Relaxed structures: Pnma YF3(010) on Fm-3m Cs2GeF6(110)

2 cells of YF3(010) on 1 of Cs2GeF6(110), with [100] along [1-10]; the film is strained by +1.8% and −1.9% in the plane and +0.4% along its normal. The learned potential PET-MAD placed the film on the substrate, for up to three pairs of terminations. DFT then relaxed up to 6 Å on each side of the interface, with the rest of the substrate held and the rest of the film rigid, and the same atoms of each slab alone.

The interface (12 Cs, 108 F, 6 Ge and 24 Y atoms), relaxed in r2SCAN+rVV10:
150
Lattice="6.248 0 0 0 8.8361 0 0 0 53.76" pbc="T T F"
F 1.801 4.42 7.265
F 4.445 4.424 7.265
Cs 0.003 2.293 8.488
F 3.124 2.612 8.518
Ge 3.123 4.421 8.47
F 3.121 6.228 8.522
Cs 0.002 6.547 8.499
F 1.851 4.418 9.786
F 4.396 4.419 9.787
F 1.265 0 10.325
F 4.981 0.001 10.323
Ge 0.001 0.002 11.616
F 6.247 1.806 11.608
Cs 3.125 2.222 11.615
Cs 3.126 6.615 11.617
F 6.247 7.032 11.603
F 1.282 0 12.892
F 4.966 0 12.892
F 1.842 4.418 13.453
F 4.406 4.418 13.453
Cs 0 2.209 14.735
F 3.124 2.605 14.735
Ge 3.124 4.418 14.735
F 3.124 6.231 14.735
Cs 0 6.627 14.735
F 1.842 4.418 16.016
F 4.406 4.418 16.016
F 1.282 0 16.577
F 4.966 0 16.577
Ge 0 0 17.859
F 0 1.813 17.859
Cs 3.124 2.209 17.859
Cs 3.124 6.627 17.859
F 0 7.023 17.859
F 1.282 0 19.14
F 4.966 0 19.14
F 1.842 4.418 19.701
F 4.406 4.418 19.701
F 3.13 2.614 20.985
Ge 3.125 4.421 20.97
F 3.118 6.227 20.974
Cs 6.239 6.674 21.029
Cs 0.026 2.167 21.06
F 1.847 4.416 22.254
F 4.404 4.428 22.251
F 4.985 0.231 22.991
F 1.278 8.724 23.184
F 5.907 6.988 24.01
Cs 3.194 2.314 24.148
Cs 3.056 6.618 24.114
Ge 6.135 8.731 24.363
F 0.21 1.634 24.553
F 4.714 0.035 25.507
F 0.976 8.184 25.729
F 2.2 1.48 26.702
F 2.19 5.671 26.689
F 5.201 6.537 26.688
F 5.193 2.46 26.797
Y 3.969 0.993 27.945
Y 0.804 7.05 27.857
F 2.988 7.803 27.86
F 6.14 0.311 27.974
Y 0.798 2.608 28.042
F 2.95 3.439 27.992
F 6.165 4.666 27.998
Y 3.942 5.421 28.074
F 2.136 1.292 29.282
F 5.195 2.338 29.336
F 2.084 5.761 29.295
F 5.251 6.795 29.264
F 4.173 0.134 30.107
F 1.049 3.474 30.15
F 1.053 7.922 30.1
F 4.177 4.594 30.164
Y 2.33 0.447 31.413
F 0.16 1.115 31.436
F 3.277 2.519 31.437
Y 5.441 3.177 31.446
Y 2.311 4.889 31.432
F 0.152 5.543 31.433
F 3.29 6.942 31.43
Y 5.464 7.614 31.411
F 4.184 0.173 32.708
F 1.065 3.47 32.711
F 4.184 4.591 32.708
F 1.065 7.888 32.711
F 2.106 1.256 33.576
F 5.225 2.381 33.573
F 2.106 5.674 33.576
F 5.225 6.799 33.573
F 6.137 0.32 34.857
Y 3.971 0.961 34.858
Y 0.843 2.667 34.858
F 3.012 3.319 34.855
F 6.137 4.737 34.857
Y 3.971 5.379 34.858
Y 0.843 7.085 34.858
F 3.012 7.737 34.855
F 2.104 1.258 36.142
F 5.226 2.38 36.143
F 2.104 5.676 36.142
F 5.226 6.798 36.143
F 4.185 0.175 37.008
F 1.066 3.47 37.006
F 4.185 4.593 37.008
F 1.066 7.888 37.006
Y 2.318 0.473 38.291
F 0.151 1.111 38.292
F 3.279 2.531 38.293
Y 5.447 3.184 38.291
Y 2.318 4.891 38.291
F 0.151 5.529 38.292
F 3.279 6.949 38.293
Y 5.447 7.602 38.291
F 4.184 0.173 39.574
F 1.065 3.47 39.577
F 4.184 4.591 39.574
F 1.065 7.888 39.577
F 2.106 1.256 40.442
F 5.225 2.381 40.439
F 2.106 5.674 40.442
F 5.225 6.799 40.439
F 6.136 0.316 41.721
Y 3.967 0.97 41.732
Y 0.843 2.668 41.732
F 3.012 3.322 41.718
F 6.136 4.734 41.721
Y 3.967 5.388 41.732
Y 0.843 7.086 41.732
F 3.012 7.74 41.718
F 2.119 1.277 43.033
F 5.245 2.359 43.032
F 2.119 5.695 43.033
F 5.245 6.777 43.032
F 4.187 0.126 43.861
F 1.062 3.517 43.86
F 4.187 4.544 43.861
F 1.062 7.935 43.86
Y 2.348 0.396 45.186
F 0.169 1.198 45.243
F 3.295 2.443 45.248
Y 5.472 3.247 45.185
Y 2.348 4.814 45.186
F 0.169 5.616 45.243
F 3.295 6.861 45.248
Y 5.472 7.665 45.185
F 4.13 0.082 46.458
F 1.01 3.555 46.456
F 4.13 4.5 46.458
F 1.01 7.973 46.456

The strained slab of Pnma YF3(010) alone (72 F and 24 Y atoms), relaxed in r2SCAN+rVV10:
96
Lattice="6.248 0 0 0 8.8361 0 0 0 33.6" pbc="T T F"
F 2.156 1.353 6.944
F 5.279 2.288 6.944
F 2.156 5.772 6.944
F 5.28 6.707 6.944
F 6.123 0.233 8.148
F 2.998 3.411 8.145
F 6.122 4.65 8.144
F 2.999 7.828 8.147
Y 3.941 1.044 8.205
Y 0.816 2.598 8.205
Y 3.941 5.463 8.205
Y 0.817 7.016 8.205
F 2.109 1.309 9.53
F 5.234 2.333 9.53
F 2.109 5.728 9.529
F 5.234 6.75 9.53
F 4.175 0.149 10.345
F 1.05 3.493 10.346
F 4.175 4.568 10.345
F 1.05 7.911 10.346
Y 2.329 0.454 11.652
F 0.162 1.121 11.661
F 3.287 2.522 11.658
Y 5.453 3.189 11.653
Y 2.329 4.872 11.652
F 0.162 5.539 11.661
F 3.287 6.939 11.658
Y 5.453 7.607 11.653
F 4.188 0.173 12.934
F 1.069 3.47 12.937
F 4.188 4.591 12.934
F 1.069 7.888 12.937
F 2.11 1.257 13.801
F 5.229 2.381 13.799
F 2.11 5.675 13.801
F 5.229 6.799 13.799
F 6.142 0.32 15.083
Y 3.975 0.961 15.084
Y 0.847 2.667 15.084
F 3.016 3.319 15.081
F 6.142 4.738 15.083
Y 3.975 5.379 15.084
Y 0.847 7.085 15.084
F 3.016 7.737 15.081
F 2.109 1.258 16.368
F 5.23 2.38 16.369
F 2.109 5.676 16.368
F 5.23 6.798 16.369
F 4.189 0.176 17.233
F 1.07 3.47 17.232
F 4.189 4.594 17.233
F 1.07 7.888 17.232
Y 2.322 0.473 18.517
F 0.156 1.111 18.518
F 3.284 2.531 18.519
Y 5.451 3.185 18.517
Y 2.322 4.891 18.517
F 0.156 5.529 18.518
F 3.284 6.949 18.519
Y 5.451 7.603 18.517
F 4.188 0.173 19.8
F 1.069 3.47 19.803
F 4.188 4.591 19.8
F 1.069 7.888 19.803
F 2.11 1.257 20.668
F 5.229 2.381 20.665
F 2.11 5.675 20.668
F 5.229 6.799 20.665
F 6.141 0.316 21.947
F 3.016 3.322 21.944
F 6.141 4.734 21.947
F 3.016 7.74 21.944
Y 3.971 0.971 21.957
Y 0.847 2.668 21.958
Y 3.971 5.389 21.957
Y 0.847 7.086 21.958
F 2.124 1.277 23.259
F 5.249 2.36 23.258
F 2.124 5.695 23.259
F 5.249 6.778 23.258
F 4.191 0.127 24.087
F 1.066 3.517 24.086
F 4.191 4.545 24.087
F 1.066 7.935 24.086
Y 2.353 0.397 25.412
Y 5.476 3.247 25.411
Y 2.353 4.815 25.412
Y 5.476 7.666 25.411
F 0.173 1.198 25.469
F 3.299 2.443 25.474
F 0.173 5.616 25.469
F 3.299 6.861 25.474
F 4.135 0.082 26.684
F 1.014 3.555 26.682
F 4.135 4.5 26.684
F 1.014 7.973 26.682
